Relaxed point defects in Cd3Te2Se (Cmc21)

Each is one defect in a periodic cell, named by the atoms that it adds and removes. Nearby atoms may have rearranged, and its site needn't be the most stable one. Unless it was free, the lattice is the bulk crystal's, which may come from another functional.

One Cd vacancy (Cd35Se12Te24), relaxed in r2SCAN+rVV10:
71
Lattice="13.5221 0 0 13.5221 0 14.7646 -6.761 -11.6899 -7.3823" pbc="T T T"
Se 6.761 -10.492 -4.967
Te -2.289 -10.294 -4.686
Te 2.289 -10.294 -4.686
Cd 4.832 -9.158 -3.894
Cd 8.69 -9.158 -3.894
Cd 0 -8.986 -3.639
Te 4.57 -9.097 -1.077
Te 8.952 -9.097 -1.077
Se 6.761 -5.125 -1.089
Se 0 -9.103 -0.98
Te 2.229 -5.215 -1.042
Te 11.294 -5.215 -1.042
Cd 4.631 -6.423 -0.186
Cd 8.892 -6.423 -0.186
Cd 1.963 -2.525 -0.181
Cd 11.559 -2.525 -0.181
Cd 6.761 -10.572 -0.065
Cd 2.218 -10.296 -0.108
Cd 11.304 -10.296 -0.108
Cd 0 -6.621 -0.034
Cd 6.761 -2.695 -0.047
Se 6.761 -10.566 2.576
Te 4.567 -6.456 2.635
Te 8.955 -6.456 2.635
Se 13.522 -6.544 2.635
Te 11.321 -2.582 2.646
Te 15.723 -2.582 2.646
Se 6.761 -2.54 2.609
Te 11.192 -10.294 2.735
Te 15.852 -10.294 2.735
Cd 11.367 -5.258 3.495
Cd 15.677 -5.258 3.495
Cd 4.569 -1.328 3.5
Cd 8.953 -1.328 3.5
Cd 4.8 -9.109 3.571
Cd 8.722 -9.109 3.571
Cd 13.522 -8.999 3.624
Cd 6.761 -4.989 3.635
Cd 13.522 -1.08 3.673
Se 13.522 -9.044 6.331
Te 11.249 -5.345 6.326
Te 15.795 -5.345 6.326
Se 6.761 -4.98 6.292
Te 9.02 -1.272 6.333
Se 13.522 -1.346 6.322
Te 18.024 -1.272 6.333
Te 8.163 -9.155 6.375
Te 18.882 -9.155 6.375
Cd 8.77 -6.471 7.133
Cd 18.274 -6.471 7.133
Cd 11.355 -2.629 7.168
Cd 15.689 -2.629 7.168
Cd 11.68 -10.6 7.382
Cd 15.364 -10.6 7.382
Cd 20.283 -2.575 7.389
Cd 13.522 -6.589 7.451
Te 18.079 -6.483 9.973
Te 22.487 -6.483 9.973
Te 11.309 -2.603 9.993
Te 15.735 -2.603 9.993
Se 20.283 -2.575 10.039
Se 13.522 -6.541 10.086
Cd 18.092 -1.325 10.841
Cd 22.474 -1.325 10.841
Cd 11.332 -5.267 10.903
Cd 15.712 -5.267 10.903
Cd 20.283 -5.061 11.004
Cd 13.522 -1.287 11.188
Te 17.98 -1.386 13.68
Te 22.586 -1.386 13.68
Se 13.522 -1.048 13.771
